Relaxed structures: I4/mmm In(101) on P-3m1 TiTe2(0001)

4 cells of In(101) on 3 of TiTe2(0001), with [1-1-1] along [1-100]; the film is strained by −0.9% and −1.6% in the plane and +2.3% along its normal. The learned potential PET-MAD placed the film on the substrate, for up to three pairs of terminations. DFT then relaxed up to 6 Å on each side of the interface, with the rest of the substrate held and the rest of the film rigid, and the same atoms of each slab alone.

The interface (In20Te12Ti6), relaxed in r2SCAN+rVV10:
38
Lattice="0 6.5512 0 -5.6735 -3.2756 0 0 0 38.4" pbc="T T F"
Te -1.898 1.087 7.249
Te -3.789 4.363 7.249
Te -0.006 4.363 7.249
Ti -3.793 -0.014 8.966
Ti -1.902 3.262 8.966
Ti -0.011 6.538 8.966
Te -1.899 -1.093 10.674
Te -3.79 2.182 10.674
Te -0.007 2.182 10.674
Te -3.788 -2.176 13.844
Te -0.007 4.376 13.845
Te -1.897 1.099 13.851
Ti -5.671 -3.268 15.515
Ti -3.789 0.005 15.513
Ti -1.892 3.284 15.515
Te -1.894 -1.09 17.219
Te -3.788 2.193 17.221
Te -0.001 2.195 17.224
In -4.708 -0.485 20.262
In -4.645 2.788 20.265
In -1.846 4.489 20.274
In -1.828 1.173 20.358
In -3.72 -2.109 23.075
In -0.893 -0.494 23.076
In -3.712 1.188 23.063
In -0.846 2.798 23.063
In -5.601 -2.115 25.76
In -2.765 -0.477 25.76
In -5.601 1.161 25.76
In -2.765 2.798 25.76
In -4.664 -0.473 28.444
In -1.828 1.165 28.444
In -4.664 2.803 28.444
In -1.828 4.441 28.444
In -3.723 -2.097 31.177
In -0.886 -0.459 31.177
In -3.723 1.178 31.177
In -0.886 2.816 31.177

The strained slab of I4/mmm In(101) alone (In20), relaxed in r2SCAN+rVV10:
20
Lattice="0 6.5512 0 -5.6735 -3.2756 0 0 0 24" pbc="T T F"
In -4.582 -0.462 6.536
In -1.745 1.175 6.536
In -4.582 2.813 6.536
In -1.745 4.451 6.536
In -3.646 -2.098 9.277
In -0.81 -0.46 9.277
In -3.646 1.178 9.277
In -0.81 2.815 9.277
In -5.551 -2.088 11.992
In -2.714 -0.45 11.992
In -5.551 1.188 11.992
In -2.714 2.826 11.992
In -4.614 -0.445 14.676
In -1.777 1.192 14.676
In -4.614 2.83 14.676
In -1.777 4.468 14.676
In -3.672 -2.07 17.409
In -0.836 -0.432 17.409
In -3.672 1.206 17.409
In -0.836 2.844 17.409
